Relaxed structures from a DFT study of interstitial C near the interface of SiO2 on the polar faces of 4H-SiC

They can include metastable forms and reference structures, such as a clean host or a free molecule. Learned potentials proposed many of the starting structures, and made any amorphous part.

A periodic cell (C92H8O63Si120, charge +2), relaxed in r2SCAN:
283
Lattice="11.0972 0 0 -0.4268 11.089 0 -0.8096 0.6209 25.9901" pbc="T T T"
C 4.061 4.604 0.506
C 6.193 6.862 0.641
C 3.195 7.611 0.603
C 8.335 9.062 0.62
C 8.009 1.048 0.712
C 4.955 1.632 0.665
C 0.971 5.317 0.719
C 10.907 0.169 0.776
C 1.913 2.395 0.766
C 10.025 3.095 0.805
C 7.059 3.888 0.752
C 9.18 6.085 0.79
C 0.212 8.306 0.771
C 5.338 9.823 0.762
C 2.353 10.56 0.762
Si 2.763 5.843 1.162
Si 6.626 2.174 1.335
Si 3.645 2.887 1.261
Si 5.75 5.101 1.272
Si 7.882 7.349 1.319
Si 4.894 8.097 1.304
Si 1.927 8.82 1.335
Si 7.057 10.344 1.261
Si 1.511 0.68 1.403
Si 0.627 3.593 1.39
Si 8.748 4.334 1.398
Si -0.208 6.606 1.417
Si 10.047 9.542 1.357
Si 4.063 11.042 1.372
Si 9.665 1.399 1.503
C 2.763 5.845 3.11
C 6.623 2.157 3.219
C 3.642 2.9 3.172
C 5.747 5.122 3.168
C 7.889 7.346 3.194
C 4.9 8.073 3.187
C 1.925 8.807 3.218
C 10.023 9.539 3.232
C 7.063 10.319 3.168
C 4.06 11.037 3.241
C 1.5 0.679 3.269
C 9.625 1.405 3.329
C 0.639 3.621 3.26
C 8.748 4.374 3.258
C -0.216 6.586 3.265
Si 5.333 3.39 3.836
Si 2.359 4.13 3.826
Si 7.453 5.612 3.839
Si 4.461 6.346 3.808
Si 1.51 7.077 3.841
Si 6.606 8.583 3.823
Si 6.194 0.437 3.855
Si 3.212 1.182 3.87
Si 0.234 1.907 3.925
Si 8.318 2.646 3.89
Si 10.46 4.856 3.887
Si 9.598 7.823 3.872
Si 3.626 9.308 3.857
Si 0.644 10.035 3.876
Si 8.751 10.766 3.89
C 6.189 0.423 5.743
C 5.332 3.388 5.733
C 2.358 4.13 5.731
C 7.454 5.61 5.728
C 4.467 6.348 5.711
C 1.504 7.077 5.733
C 6.603 8.574 5.719
C 3.623 9.306 5.748
C 3.204 1.177 5.763
C 0.217 1.905 5.793
C 8.312 2.641 5.765
C 10.456 4.859 5.761
C 9.596 7.818 5.751
C 0.636 10.034 5.766
C 8.74 10.762 5.767
Si 1.497 0.674 6.405
Si 9.594 1.403 6.386
Si 6.602 2.144 6.376
Si 3.629 2.899 6.387
Si 0.653 3.637 6.382
Si 8.74 4.372 6.367
Si 5.743 5.119 6.354
Si 2.775 5.849 6.378
Si -0.205 6.586 6.366
Si 7.877 7.337 6.356
Si 4.898 8.07 6.365
Si 1.921 8.801 6.384
Si 10.024 9.539 6.395
Si 7.031 10.284 6.391
Si 4.055 11.028 6.389
C 8.738 4.366 8.243
C 5.735 5.119 8.237
C -0.205 6.59 8.241
C 7.871 7.34 8.23
C 1.488 0.676 8.29
C 9.585 1.397 8.256
C 6.59 2.132 8.256
C 3.624 2.892 8.283
C 0.652 3.636 8.258
C 2.768 5.849 8.274
C 4.896 8.069 8.259
C 1.916 8.802 8.273
C 10.02 9.542 8.277
C 7.024 10.285 8.281
C 4.046 11.025 8.283
Si 7 3.863 8.839
Si 9.171 6.121 8.828
Si 7.883 0.921 8.919
Si 4.892 1.655 8.943
Si 1.919 2.406 8.928
Si 10.046 3.113 8.854
Si 4.043 4.614 8.92
Si 1.062 5.354 8.913
Si 6.174 6.836 8.89
Si 3.199 7.571 8.918
Si 0.207 8.307 8.903
Si 8.306 9.051 8.905
Si 5.319 9.787 8.924
Si 2.342 10.526 8.917
Si -0.655 11.271 8.912
C 10.052 3.099 10.716
C 6.984 3.852 10.69
C 9.164 6.125 10.676
C 7.879 0.926 10.828
C 1.91 2.415 10.831
C 4.04 4.615 10.826
C 1.054 5.349 10.82
C 6.169 6.834 10.786
C 3.196 7.572 10.822
C 0.195 8.301 10.792
C 8.297 9.049 10.798
C 5.312 9.787 10.827
C 2.329 10.528 10.803
C -0.667 11.279 10.801
C 4.882 1.654 10.87
Si 8.727 4.364 11.113
Si 1.471 0.682 11.418
Si 5.77 5.1 11.402
Si -0.259 6.568 11.409
Si 7.881 7.306 11.4
Si 1.896 8.805 11.428
Si 10.011 9.549 11.409
Si 9.584 1.431 11.467
Si 6.604 2.169 11.464
Si 3.6 2.908 11.511
Si 0.603 3.629 11.467
Si 2.763 5.85 11.466
Si 4.901 8.065 11.475
Si 7.019 10.285 11.453
Si 4.02 11.002 11.489
C 8.74 4.335 12.836
C 1.474 0.679 13.271
C 5.815 5.08 13.282
C -0.287 6.535 13.309
C 7.9 7.27 13.294
C 1.876 8.797 13.299
C 10.013 9.559 13.275
C 7.018 10.279 13.339
C 9.58 1.451 13.439
C 6.617 2.175 13.396
C 0.562 3.626 13.412
C 2.78 5.859 13.369
C 4.917 8.053 13.414
C 4.014 10.978 13.406
C 3.58 2.922 13.469
Si 7.633 5.44 13.819
Si 8.35 2.881 13.902
Si 10.192 4.796 13.87
Si 4.547 6.298 13.942
Si 1.416 7.076 13.912
Si 9.592 7.818 13.868
Si 0.613 10.047 13.897
Si 6.16 0.425 13.981
Si 3.158 1.149 13.976
Si 0.219 1.877 14.006
Si 5.342 3.413 13.981
Si 6.656 8.527 13.98
Si 3.55 9.214 14.049
Si 8.724 10.777 13.953
Si 2.237 4.197 14.058
C 8.715 4.411 15.164
H 1.253 7.153 15.358
O 9.531 7.948 15.498
O 0.663 10.214 15.54
O 6.026 0.414 15.592
O 2.945 1.03 15.605
O 5.501 3.621 15.611
O 4.77 6.156 15.57
O 6.978 8.56 15.611
O 8.726 10.515 15.584
O 0.414 1.663 15.663
O 1.96 4.476 15.668
O 3.318 8.923 15.66
Si 1.515 0.55 16.23
Si 8.474 9.003 16.155
H 8.694 4.453 16.25
Si 5.152 4.903 16.542
H 10.359 1.732 17.129
Si 2.36 5.113 17.117
O 2.411 6.729 17.11
Si 3.049 8.225 17.12
Si 6.173 0.728 17.158
O 7.398 1.765 17.32
O 3.84 4.541 17.416
O 6.228 5.277 17.682
O 8.721 8.937 17.726
O 4.833 1.435 17.752
O 4.501 8.16 17.814
O 1.185 11.505 17.829
O 6.032 10.389 17.883
O 9.961 1.5 17.979
O 2.045 9.094 18.048
O 1.454 4.558 18.341
Si 8.548 2.13 18.392
O 8.657 3.75 18.524
O 8.894 6.444 18.706
Si 5.537 9.051 18.659
Si 1.423 10.307 18.918
Si 8.349 7.953 18.95
Si 4.495 2.199 19.146
O 6.74 8.057 19.08
O 2.927 2.565 19.281
Si 5.816 5.026 19.271
O 5.422 3.469 19.426
Si 8.628 5.046 19.494
O 0.004 9.989 19.614
Si 1.812 3.659 19.657
H 4.762 5.92 19.743
O 8.09 1.436 19.788
O 4.814 9.542 20.011
O 0.448 2.962 20.2
O 7.159 5.217 20.158
O 2.435 10.644 20.159
O 4.908 1.147 20.299
O 9.023 8.523 20.297
O 9.706 4.815 20.672
Si 3.979 10.752 20.654
Si 10.053 9.66 20.791
O 2.366 4.587 20.902
Si 8.607 1.111 21.273
Si -0.602 3.548 21.301
O 9.187 10.931 21.291
O 9.457 2.406 21.778
O 1.022 6.657 21.763
O -0.238 9.027 22.059
O 7.285 0.834 22.212
Si 1.569 5.182 22.181
O 4.381 10.668 22.232
O 0.311 4.184 22.506
Si 0.179 7.635 22.729
Si 5.555 11.425 23.041
O 9.923 6.83 23.19
O 2.413 5.399 23.556
O 7.681 8.537 23.701
C 6.904 7.651 23.882
O 5.311 1.428 24.002
O 1.119 7.903 24.034
O 8.751 4.519 24.103
O 4.109 3.608 24.182
O 3.913 8.121 24.197
O 6.087 10.336 24.166
O 4.965 5.853 24.295
O 2.409 10.084 24.333
O 8.693 10.868 24.253
O 0.052 11.272 24.339
O 2.674 1.542 24.363
O 10.015 2.298 24.403
Si 9.55 5.906 24.443
Si 3.578 5.039 24.61
Si 2.422 8.53 24.742
Si 4.113 2.145 24.785
Si 5.188 7.347 24.798
Si 7.498 10.012 24.817
Si 10.211 0.786 24.921
Si 1.549 11.298 24.913
Si 8.847 3.204 25.069
O 7.575 2.103 25.301
O -0.163 5.731 25.289
O 8.431 6.781 25.315
H 6.286 4.488 25.647
H 1.033 3.023 25.661
H -0.602 8.888 25.664
H 4.481 10.461 25.661

A periodic cell (C92H8O63Si120, charge +2), relaxed in r2SCAN:
283
Lattice="11.0972 0 0 -0.4268 11.089 0 -0.8096 0.6209 25.9901" pbc="T T T"
C 4.062 4.641 0.519
C 4.94 1.653 0.644
C 9.283 6.018 0.585
C 3.194 7.642 0.629
C 10.855 0.135 0.749
C 7.971 1.05 0.735
C 6.179 6.868 0.685
C 8.3 9.039 0.671
C 2.32 10.578 0.746
C 1.897 2.397 0.76
C 10.034 3.044 0.832
C 7.052 3.904 0.77
C 0.998 5.314 0.768
C 0.199 8.303 0.801
C 5.314 9.827 0.774
Si 3.632 2.912 1.238
Si 2.77 5.872 1.174
Si 7.925 7.286 1.225
Si 6.599 2.191 1.343
Si 5.745 5.14 1.279
Si 4.899 8.095 1.325
Si 1.911 8.836 1.335
Si 7.044 10.326 1.256
Si 4.038 11.058 1.346
Si 1.461 0.677 1.371
Si 0.619 3.584 1.406
Si 8.771 4.346 1.353
Si -0.224 6.594 1.416
Si 9.993 9.521 1.357
Si 9.641 1.369 1.509
C 2.76 5.851 3.128
C 6.604 2.156 3.229
C 3.628 2.904 3.166
C 8.749 4.369 3.236
C 5.738 5.117 3.185
C 7.908 7.308 3.159
C 4.893 8.076 3.208
C 1.916 8.815 3.226
C 10.01 9.532 3.245
C 7.047 10.314 3.178
C 4.042 11.042 3.231
C 1.475 0.677 3.255
C 9.61 1.39 3.34
C 0.632 3.613 3.277
C -0.224 6.582 3.27
Si 5.315 3.396 3.837
Si 2.349 4.136 3.827
Si 7.45 5.606 3.828
Si 4.457 6.349 3.817
Si 1.499 7.083 3.839
Si 6.614 8.564 3.798
Si 6.177 0.432 3.851
Si 3.19 1.185 3.853
Si 0.215 1.901 3.926
Si 8.305 2.646 3.877
Si 10.448 4.856 3.885
Si 9.583 7.814 3.867
Si 3.617 9.314 3.857
Si 0.625 10.036 3.873
Si 8.731 10.756 3.895
C 6.177 0.418 5.747
C 5.319 3.384 5.739
C 2.35 4.13 5.737
C 7.449 5.602 5.728
C 4.46 6.346 5.722
C 1.496 7.077 5.738
C 6.603 8.562 5.711
C 3.19 1.175 5.757
C 0.206 1.9 5.798
C 8.303 2.639 5.762
C 10.448 4.855 5.765
C 9.588 7.813 5.755
C 3.615 9.306 5.753
C 0.627 10.034 5.769
C 8.729 10.757 5.776
Si 1.489 0.669 6.405
Si 9.584 1.398 6.386
Si 6.593 2.138 6.374
Si 3.62 2.893 6.388
Si 0.645 3.631 6.383
Si 8.733 4.366 6.367
Si 5.739 5.113 6.354
Si 2.769 5.848 6.381
Si -0.211 6.583 6.366
Si 7.874 7.328 6.355
Si 4.897 8.068 6.361
Si 1.915 8.8 6.385
Si 10.018 9.533 6.396
Si 7.023 10.274 6.388
Si 4.045 11.026 6.388
C 8.73 4.363 8.246
C 5.727 5.117 8.239
C -0.213 6.588 8.244
C 7.862 7.337 8.232
C 1.479 0.675 8.293
C 9.575 1.396 8.26
C 6.581 2.129 8.258
C 3.613 2.89 8.286
C 0.643 3.634 8.262
C 2.759 5.848 8.279
C 4.889 8.069 8.26
C 1.908 8.802 8.277
C 10.011 9.54 8.281
C 7.013 10.281 8.282
C 4.035 11.025 8.286
Si 6.993 3.858 8.841
Si 9.165 6.118 8.831
Si 7.875 0.917 8.922
Si 4.884 1.652 8.947
Si 1.911 2.402 8.933
Si 10.039 3.109 8.86
Si 4.035 4.611 8.922
Si 1.055 5.35 8.918
Si 6.167 6.834 8.891
Si 3.193 7.569 8.921
Si 0.201 8.303 8.908
Si 8.298 9.047 8.908
Si 5.311 9.785 8.927
Si 2.334 10.524 8.922
Si -0.662 11.268 8.916
C 10.046 3.097 10.722
C 6.976 3.85 10.69
C 9.155 6.125 10.678
C 7.872 0.925 10.83
C 1.9 2.413 10.835
C 4.031 4.613 10.826
C 1.044 5.347 10.824
C 6.16 6.834 10.786
C 3.188 7.572 10.825
C 0.188 8.299 10.796
C 8.289 9.049 10.801
C 5.303 9.788 10.829
C 2.32 10.527 10.808
C -0.675 11.279 10.805
C 4.873 1.653 10.872
Si 8.716 4.366 11.115
Si 1.461 0.682 11.428
Si 5.76 5.1 11.402
Si -0.269 6.568 11.416
Si 7.87 7.307 11.405
Si 1.886 8.806 11.438
Si 10.003 9.549 11.414
Si 9.576 1.431 11.476
Si 6.596 2.168 11.467
Si 3.589 2.907 11.517
Si 0.593 3.629 11.479
Si 2.752 5.85 11.469
Si 4.892 8.068 11.481
Si 7.009 10.286 11.459
Si 4.01 11.004 11.497
C 8.736 4.332 12.838
C 1.466 0.677 13.279
C 5.808 5.078 13.275
C -0.295 6.534 13.312
C 7.893 7.268 13.296
C 1.869 8.796 13.307
C 10.007 9.558 13.277
C 7.01 10.28 13.342
C 9.575 1.452 13.443
C 6.61 2.174 13.393
C 0.556 3.626 13.423
C 2.771 5.858 13.366
C 4.912 8.056 13.415
C 4.006 10.978 13.41
C 3.569 2.919 13.469
Si 7.624 5.439 13.821
Si 8.341 2.882 13.908
Si 10.182 4.796 13.878
Si 4.537 6.301 13.934
Si 1.408 7.076 13.921
Si 9.584 7.819 13.873
Si 0.605 10.048 13.912
Si 6.15 0.429 13.991
Si 3.149 1.147 13.99
Si 0.214 1.875 14.023
Si 5.331 3.411 13.973
Si 6.651 8.529 13.991
Si 8.716 10.779 13.955
Si 2.231 4.2 14.072
Si 3.543 9.216 14.062
C 8.7 4.413 15.165
H 1.249 7.147 15.367
O 9.528 7.953 15.498
O 6.006 0.433 15.597
O 2.939 1.023 15.616
O 5.477 3.613 15.595
O 4.758 6.159 15.553
O 6.983 8.566 15.616
O 0.656 10.214 15.552
O 8.724 10.524 15.58
O 0.419 1.66 15.675
O 1.967 4.486 15.679
O 3.314 8.934 15.67
H 8.676 4.454 16.25
Si 8.48 9.016 16.164
Si 1.515 0.541 16.26
Si 5.149 4.905 16.518
H 10.382 1.694 17.14
Si 2.371 5.129 17.131
O 2.427 6.744 17.108
Si 3.06 8.242 17.143
Si 6.173 0.748 17.168
O 7.393 1.799 17.294
O 3.855 4.558 17.417
O 6.269 5.286 17.6
O 8.762 8.969 17.724
O 4.826 1.435 17.774
O 4.519 8.184 17.818
O 6.065 10.401 17.864
O 1.185 11.497 17.859
O 9.944 1.411 17.953
O 2.049 9.099 18.069
Si 8.569 2.128 18.36
O 8.795 3.745 18.433
O 1.469 4.583 18.354
O 9.002 6.471 18.64
Si 5.581 9.062 18.653
Si 8.402 7.957 18.936
O 6.785 8.046 19.025
Si 1.446 10.307 18.97
Si 4.536 2.226 19.174
Si 5.9 5.022 19.194
O 3 2.688 19.381
O 5.523 3.466 19.362
Si 8.761 5.049 19.4
Si 1.83 3.745 19.716
H 4.86 5.908 19.71
O 0.06 9.977 19.723
O 8.071 1.475 19.755
O 7.276 5.207 20.003
O 4.881 9.566 20.007
O 0.505 2.954 20.218
O 2.502 10.658 20.163
O 4.95 1.172 20.317
O 9.051 8.516 20.291
O 9.793 4.818 20.619
Si 4.044 10.766 20.675
O 2.239 4.776 20.937
Si 10.04 9.662 20.851
Si 8.587 1.142 21.243
Si -0.568 3.537 21.301
O 9.158 10.956 21.251
O 9.449 2.431 21.725
O 0.637 6.621 22.012
O 7.289 0.901 22.196
O -0.373 9.054 22.194
O 4.446 10.672 22.243
Si 1.443 5.241 22.288
C 6.706 4.928 22.507
O 6.999 6.017 22.496
O 0.304 4.098 22.567
Si -0.043 7.703 22.998
Si 5.572 11.511 23.06
O 2.402 5.514 23.577
O 9.659 7.16 23.716
O 5.223 1.57 23.868
O 1.089 7.972 24.139
O 4.087 3.73 24.219
O 9.751 2.149 24.328
O 8.67 4.663 24.348
O 4.982 6.034 24.324
O 6.744 8.203 24.335
O 3.947 8.267 24.266
O 2.365 10.154 24.324
O 8.679 10.474 24.306
O 6.112 10.599 24.278
O -0.021 11.32 24.32
O 2.61 1.625 24.371
Si 3.607 5.189 24.612
Si 4.069 2.233 24.742
Si 5.305 7.544 24.809
Si 2.437 8.604 24.765
Si 7.324 9.698 24.805
Si 10.038 0.628 24.86
Si 9.332 6.087 24.9
Si 1.482 11.36 24.885
Si 8.777 3.202 25.094
O 7.455 2.157 25.349
O -0.198 5.741 25.372
H 0.998 3.041 25.655
H 6.252 4.508 25.664
H -0.631 8.889 25.695
H 4.472 10.454 25.671

A periodic cell (C92H8O63Si120, charge +2), relaxed in r2SCAN:
283
Lattice="11.0972 0 0 -0.4268 11.089 0 -0.8096 0.6209 25.9901" pbc="T T T"
C 4.035 4.613 0.513
C 6.149 6.892 0.642
C 3.166 7.647 0.584
C 7.974 1.104 0.734
C 4.94 1.65 0.69
C 0.936 5.366 0.712
C 8.3 9.125 0.689
C 10.873 0.224 0.782
C 1.886 2.434 0.769
C 9.993 3.143 0.832
C 7.024 3.93 0.773
C 0.185 8.361 0.783
C 5.313 9.853 0.764
C 2.325 10.604 0.755
C 9.131 6.134 1.049
Si 2.743 5.876 1.15
Si 3.624 2.908 1.273
Si 5.718 5.145 1.286
Si 7.824 7.403 1.333
Si 4.865 8.125 1.303
Si 1.906 8.861 1.33
Si 7.027 10.392 1.274
Si 1.481 0.719 1.405
Si 6.594 2.214 1.367
Si 0.6 3.636 1.39
Si 8.712 4.372 1.411
Si -0.237 6.657 1.414
Si 10.014 9.594 1.377
Si 4.038 11.068 1.382
Si 9.634 1.44 1.517
C 2.741 5.875 3.106
C 6.594 2.19 3.244
C 3.617 2.925 3.182
C 5.718 5.151 3.18
C 7.857 7.376 3.229
C 4.87 8.105 3.189
C 1.904 8.841 3.217
C 10.002 9.576 3.249
C 7.03 10.359 3.185
C 1.475 0.711 3.273
C 9.598 1.437 3.341
C 0.615 3.658 3.26
C 8.719 4.404 3.296
C -0.238 6.622 3.285
C 4.033 11.063 3.251
Si 2.337 4.16 3.829
Si 4.437 6.377 3.814
Si 1.498 7.111 3.841
Si 6.566 8.626 3.833
Si 6.163 0.468 3.871
Si 3.187 1.209 3.879
Si 0.21 1.938 3.93
Si 8.289 2.664 3.909
Si 5.304 3.422 3.852
Si 10.439 4.889 3.898
Si 7.419 5.642 3.859
Si 9.573 7.859 3.884
Si 3.602 9.337 3.866
Si 0.623 10.067 3.885
Si 8.724 10.797 3.903
C 5.307 3.412 5.745
C 2.336 4.154 5.735
C 7.43 5.633 5.745
C 4.443 6.372 5.717
C 1.483 7.101 5.738
C 6.579 8.599 5.729
C 6.164 0.448 5.756
C 3.181 1.199 5.77
C 0.197 1.93 5.798
C 8.29 2.666 5.782
C 10.435 4.883 5.772
C 9.574 7.843 5.763
C 3.601 9.329 5.755
C 0.617 10.059 5.772
C 8.719 10.788 5.778
Si 1.477 0.697 6.413
Si 9.575 1.427 6.396
Si 6.576 2.167 6.388
Si 3.607 2.92 6.396
Si 0.633 3.659 6.39
Si 8.717 4.395 6.379
Si 5.717 5.141 6.365
Si 2.754 5.871 6.384
Si -0.225 6.612 6.374
Si 7.854 7.362 6.365
Si 4.873 8.092 6.373
Si 1.901 8.826 6.391
Si 10.005 9.565 6.403
Si 7.01 10.311 6.401
Si 4.032 11.05 6.399
C 5.717 5.134 8.244
C -0.222 6.606 8.247
C 7.854 7.356 8.237
C 1.471 0.692 8.296
C 9.568 1.415 8.266
C 6.573 2.149 8.265
C 3.605 2.908 8.289
C 0.634 3.652 8.266
C 8.721 4.383 8.252
C 2.751 5.864 8.278
C 4.879 8.084 8.263
C 1.899 8.817 8.277
C 10.004 9.559 8.282
C 7.007 10.301 8.287
C 4.028 11.04 8.289
Si 6.981 3.879 8.845
Si 9.154 6.137 8.833
Si 7.866 0.938 8.926
Si 4.873 1.67 8.949
Si 1.902 2.421 8.934
Si 10.028 3.13 8.861
Si 4.024 4.629 8.926
Si 1.045 5.369 8.918
Si 6.155 6.851 8.894
Si 3.181 7.585 8.922
Si 0.191 8.324 8.908
Si 8.29 9.068 8.909
Si 5.301 9.802 8.928
Si 2.324 10.542 8.921
Si -0.671 11.288 8.919
C 10.039 3.106 10.725
C 6.973 3.859 10.696
C 9.152 6.13 10.681
C 7.868 0.932 10.832
C 1.897 2.421 10.835
C 4.027 4.622 10.829
C 1.042 5.355 10.824
C 6.157 6.84 10.788
C 3.184 7.578 10.824
C 0.184 8.307 10.795
C 8.288 9.055 10.799
C 5.301 9.793 10.828
C 2.316 10.534 10.805
C -0.679 11.286 10.806
C 4.869 1.661 10.873
Si 8.715 4.371 11.114
Si 1.461 0.686 11.421
Si 5.758 5.105 11.402
Si -0.267 6.573 11.41
Si 7.87 7.311 11.398
Si 1.887 8.81 11.43
Si 10.002 9.553 11.411
Si 9.574 1.432 11.473
Si 6.594 2.171 11.467
Si 3.591 2.912 11.513
Si 0.594 3.633 11.47
Si 2.754 5.855 11.469
Si 4.891 8.07 11.475
Si 7.011 10.286 11.45
Si 4.009 11.005 11.487
C 8.735 4.33 12.84
C 1.467 0.678 13.272
C 5.808 5.077 13.281
C -0.294 6.533 13.307
C 7.894 7.267 13.29
C 1.87 8.795 13.3
C 10.006 9.556 13.277
C 7.015 10.272 13.332
C 9.572 1.446 13.448
C 6.609 2.169 13.399
C 0.555 3.625 13.415
C 2.772 5.858 13.372
C 4.91 8.05 13.411
C 4.006 10.975 13.402
C 3.573 2.921 13.468
Si 7.623 5.441 13.815
Si 8.343 2.874 13.904
Si 10.189 4.794 13.868
Si 4.541 6.296 13.942
Si 1.409 7.074 13.913
Si 9.587 7.813 13.864
Si 0.608 10.044 13.894
Si 6.156 0.411 13.969
Si 3.153 1.147 13.972
Si 0.214 1.873 14.008
Si 5.336 3.408 13.979
Si 6.649 8.522 13.975
Si 3.546 9.209 14.049
Si 8.717 10.769 13.959
Si 2.233 4.192 14.057
C 8.705 4.411 15.158
H 1.243 7.15 15.358
O 9.527 7.933 15.493
O 0.662 10.206 15.536
O 2.947 1.025 15.6
O 5.501 3.613 15.608
O 4.771 6.15 15.569
O 6.971 8.54 15.605
O 8.717 10.494 15.589
O 5.615 11.431 15.577
O 0.417 1.657 15.664
O 1.96 4.458 15.668
O 3.324 8.902 15.66
Si 1.52 0.54 16.224
H 8.682 4.454 16.244
Si 8.466 8.98 16.155
Si 5.157 4.896 16.539
Si 6.201 0.642 17.14
H 10.38 1.688 17.115
Si 2.362 5.091 17.115
O 2.397 6.706 17.107
Si 3.056 8.194 17.115
O 7.429 1.671 17.301
O 3.847 4.533 17.412
O 4.864 1.355 17.717
O 6.234 5.256 17.682
O 8.71 8.882 17.725
O 4.506 8.101 17.813
O 1.198 11.482 17.819
O 6.053 10.309 17.876
O 9.99 1.433 17.963
O 2.063 9.071 18.043
O 1.471 4.514 18.341
Si 8.569 2.039 18.379
O 8.642 3.663 18.492
O 8.886 6.368 18.677
Si 5.544 8.985 18.664
Si 8.352 7.88 18.939
Si 1.434 10.284 18.904
Si 4.518 2.125 19.099
O 6.746 7.993 19.097
O 2.941 2.456 19.165
Si 5.821 4.968 19.265
O 5.421 3.41 19.383
Si 8.629 4.962 19.457
Si 1.846 3.542 19.599
O -0.002 9.967 19.568
O 8.129 1.324 19.774
H 4.776 5.857 19.764
O 4.811 9.49 20.006
O 0.472 2.851 20.123
O 7.173 5.132 20.148
O 2.435 10.606 20.16
O 4.923 1.093 20.27
O 9.064 8.429 20.277
O 9.727 4.708 20.609
Si 3.985 10.707 20.648
Si 10.091 9.574 20.759
O 2.467 4.368 20.88
Si -0.57 3.443 21.224
Si 8.63 1.008 21.268
O 9.202 10.811 21.32
O 1.337 6.555 21.64
O 9.504 2.303 21.74
O -0.108 8.902 21.952
Si 1.663 5.023 22.12
O 7.299 0.777 22.209
O 4.38 10.639 22.226
O 0.349 4.089 22.409
Si 0.421 7.516 22.556
O -0.857 6.537 22.873
Si 5.587 11.322 23.053
O 2.375 5.149 23.574
O 1.259 7.803 23.924
O 5.339 1.286 24.075
O 6.716 7.413 24.066
O 6.16 10.166 24.078
O 8.664 4.696 24.211
Si 9.678 5.964 24.24
O 3.971 8.299 24.216
O 4.307 3.604 24.261
O 4.817 5.943 24.256
O 2.272 10.111 24.295
O 8.682 10.86 24.301
O 0.019 11.455 24.325
O 2.716 1.589 24.365
O 9.892 2.378 24.395
C 7.77 8.071 24.373
Si 3.576 4.981 24.627
O 8.845 7.441 24.594
Si 2.437 8.572 24.713
Si 4.18 2.12 24.809
Si 5.167 7.395 24.79
Si 7.54 9.891 24.843
Si 10.14 0.863 24.92
Si 1.513 11.376 24.901
Si 8.769 3.301 25.104
O 7.499 2.205 25.325
O -0.197 5.858 25.277
H 1.016 3.058 25.662
H 6.244 4.521 25.668
H -0.624 8.947 25.677
H 4.47 10.49 25.661
